Relaxed surfaces of NbPd3Te (Amm2)

Miller indices refer to the conventional cell with roughly a = 3.9 Å, b = 4.0 Å, c = 25.0 Å. A slab's termination, or an adsorbate's site, needn't be the most stable one. Unless it was free, the lattice is the bulk crystal's, which may come from another functional.

A (001) slab (2 Nb, 6 Pd and 2 Te atoms), relaxed in RPBE with the first 4 atoms held:
10
Lattice="3.9169 0 0 0 3.9934 0 0 0 24.626" pbc="T T F"
Pd 1.958 0 11.18
Nb 0 1.997 11.224
Pd 0 0 13.209
Pd 1.958 1.997 13.271
Te 1.958 0 7.365
Pd 0 0 9.214
Pd 1.958 1.997 9.227
Nb 1.958 0 15.19
Pd 0 1.997 15.425
Te 0 0 17.26

A (001) slab with H added as an adsorbate (1 H, 4 Nb, 12 Pd and 4 Te atoms), relaxed in RPBE with the first 14 atoms held:
21
Lattice="3.9169 3.9934 0 -3.9169 3.9934 0 0 0 24.626" pbc="T T F"
Te -1.958 3.993 6.115
Te 1.958 3.993 6.115
Pd 0 0 7.964
Pd -1.958 1.997 7.977
Pd 1.958 1.997 7.977
Pd 0 3.993 7.964
Pd -1.958 3.993 9.93
Pd 1.958 3.993 9.93
Nb 0 1.997 9.974
Nb 0 5.99 9.974
Pd 0 0 11.959
Pd -1.958 1.997 12.021
Pd 1.958 1.997 12.021
Pd 0 3.993 11.959
Nb 1.958 3.926 13.972
Nb -1.958 4.061 13.972
Pd -0.006 1.997 14.236
Pd 0.006 5.99 14.236
H -1.958 1.997 14.276
Te 0 0 16.05
Te 0 3.993 16.05

A (001) slab with H added as an adsorbate (1 H, 4 Nb, 12 Pd and 4 Te atoms), relaxed in RPBE with the first 14 atoms held:
21
Lattice="3.9169 3.9934 0 -3.9169 3.9934 0 0 0 24.626" pbc="T T F"
Te -1.958 3.993 6.115
Te 1.958 3.993 6.115
Pd 0 0 7.964
Pd -1.958 1.997 7.977
Pd 1.958 1.997 7.977
Pd 0 3.993 7.964
Pd -1.958 3.993 9.93
Pd 1.958 3.993 9.93
Nb 0 1.997 9.974
Nb 0 5.99 9.974
Pd 0 0 11.959
Pd -1.958 1.997 12.021
Pd 1.958 1.997 12.021
Pd 0 3.993 11.959
Nb -1.958 3.72 14.05
Nb 1.958 4.266 14.05
Pd 0.444 1.996 14.335
Pd -0.444 5.989 14.335
H -1.958 1.996 14.86
Te 0 3.992 16.1
Te 0 7.985 16.1
